Relaxed structures: Zn2Si2As3Sb

In Zn2Si2As3Sb, one Sb atom in 4 was replaced by Ge or Sn. All runs used one cell of 32 atoms, in which the atoms and the lattice relaxed.

Ge substituting for Sb in Zn2Si2As3Sb (C2), 1 in 4, spin-polarized, relaxed in r2SCAN (VASP):
32
Lattice="2.5442 5.6841 -5.093 2.5442 -5.6841 -5.093 -12.4696 0 -0.0253" pbc="T T T"
Zn 3.112 0.001 -9.511
As -4.883 -1.339 -8.882
Si -0.558 0.079 -8.316
As -8.628 -1.388 -7.662
As -2.408 1.452 -7.658
Si 1.928 -2.692 -7.095
Si -4.298 0.153 -7.113
Si 1.893 2.98 -7.083
As 0.09 -1.317 -6.477
As -6.121 -4.182 -6.447
As -6.121 1.528 -6.436
Zn -1.707 -2.843 -5.785
Zn -7.937 0 -5.771
Zn -1.877 2.909 -5.745
Sb 2.544 -4.155 -5.093
Sb -3.691 -1.311 -5.106
Sb 2.544 1.522 -5.093
Ge -3.691 4.413 -5.106
Zn -5.504 2.909 -4.466
Zn -5.674 -2.843 -4.427
Zn 0.556 0 -4.441
As -1.26 -4.182 -3.764
As -1.261 1.528 -3.776
As -7.472 -1.317 -3.735
Si -9.31 -2.692 -3.116
Si -3.083 0.153 -3.098
Si -9.274 2.98 -3.129
As -4.974 1.452 -2.553
As 1.247 -1.388 -2.55
Si -6.823 0.079 -1.895
As -2.498 -1.339 -1.329
Zn -10.493 0.001 -0.701

Ge substituting for Sb in Zn2Si2As3Sb (C2), 1 in 4, spin-polarized, relaxed in PBEsol (VASP):
32
Lattice="2.5372 5.6668 -5.078 2.5372 -5.6668 -5.078 -12.4526 0 -0.0338" pbc="T T T"
Zn 3.099 -0.001 -9.483
As -4.877 -1.336 -8.873
Si -0.568 0.073 -8.299
As -8.623 -1.37 -7.646
As -2.404 1.461 -7.637
Si 1.919 -2.683 -7.073
Si -4.297 0.155 -7.097
Si 1.887 2.972 -7.063
As -6.12 -4.171 -6.425
As 0.075 -1.313 -6.448
As -6.123 1.526 -6.41
Zn -1.712 -2.839 -5.77
Zn -7.926 0 -5.76
Zn -1.874 2.904 -5.733
Sb 2.537 -4.154 -5.078
Sb -3.689 -1.315 -5.095
Sb 2.537 1.507 -5.078
Ge -3.689 4.383 -5.095
Zn -5.504 2.904 -4.457
Zn -5.666 -2.839 -4.419
Zn 0.548 0 -4.43
As -1.258 -4.171 -3.765
As -1.256 1.526 -3.78
As -7.453 -1.313 -3.742
Si -9.298 -2.683 -3.117
Si -3.081 0.155 -3.093
Si -9.266 2.972 -3.127
As -4.975 1.461 -2.553
As 1.245 -1.37 -2.544
Si -6.811 0.073 -1.891
As -2.501 -1.336 -1.316
Zn -10.478 -0.001 -0.707

Sn substituting for Sb in Zn2Si2As3Sb (C2), 1 in 4, spin-polarized, relaxed in r2SCAN (VASP):
32
Lattice="2.5419 5.7045 -5.1237 2.5419 -5.7045 -5.1237 -12.5281 0 -0.0597" pbc="T T T"
Zn 3.088 0.024 -9.585
As -4.949 -1.334 -8.958
Si -0.52 0.128 -8.272
As 3.801 -1.381 -7.714
As -2.448 1.457 -7.74
Si -4.335 0.145 -7.174
Si 1.917 -2.7 -7.13
Si 1.917 3.018 -7.116
As -6.186 -4.153 -6.539
As 0.089 -1.322 -6.467
As -6.188 1.506 -6.538
Zn -8.027 -0.012 -5.877
Zn -1.746 -2.84 -5.818
Zn -1.756 2.795 -5.817
Sb -3.722 -1.299 -5.154
Sn -3.722 4.374 -5.154
Sb 2.542 -4.161 -5.124
Sb 2.542 1.545 -5.124
Zn -5.698 -2.84 -4.489
Zn -5.688 2.795 -4.49
Zn 0.583 -0.012 -4.43
As -1.258 -4.153 -3.768
As -7.533 -1.322 -3.84
As -1.256 1.506 -3.769
Si -9.362 -2.7 -3.178
Si -9.361 3.018 -3.191
Si -3.109 0.145 -3.133
As -11.245 -1.381 -2.593
As -4.996 1.457 -2.567
Si -6.924 0.128 -2.035
As -2.495 -1.334 -1.349
Zn -10.532 0.024 -0.722

Sn substituting for Sb in Zn2Si2As3Sb (C2), 1 in 4, spin-polarized, relaxed in PBEsol (VASP):
32
Lattice="2.5349 5.6852 -5.1081 2.5349 -5.6852 -5.1081 -12.5096 0 -0.0675" pbc="T T T"
Zn 3.075 0.024 -9.557
As -4.94 -1.329 -8.949
Si -0.531 0.123 -8.251
As 3.786 -1.363 -7.692
As -2.447 1.468 -7.719
Si -4.33 0.142 -7.155
Si 1.906 -2.69 -7.106
Si 1.91 3.012 -7.095
As -6.185 -4.142 -6.518
As -6.189 1.5 -6.515
As 0.075 -1.315 -6.432
Zn -8.022 -0.008 -5.872
Zn -1.742 -2.839 -5.799
Zn -1.755 2.788 -5.798
Sb 2.535 -4.157 -5.108
Sb -3.72 -1.31 -5.142
Sb 2.535 1.535 -5.108
Sn -3.72 4.345 -5.142
Zn -5.698 -2.839 -4.485
Zn -5.685 2.788 -4.485
Zn 0.582 -0.008 -4.412
As -7.515 -1.315 -3.852
As -1.255 -4.142 -3.766
As -1.251 1.5 -3.769
Si -9.346 -2.69 -3.178
Si -9.35 3.012 -3.189
Si -3.11 0.142 -3.128
As -11.226 -1.363 -2.592
As -4.993 1.468 -2.564
Si -6.909 0.123 -2.033
As -2.5 -1.329 -1.335
Zn -10.515 0.024 -0.727
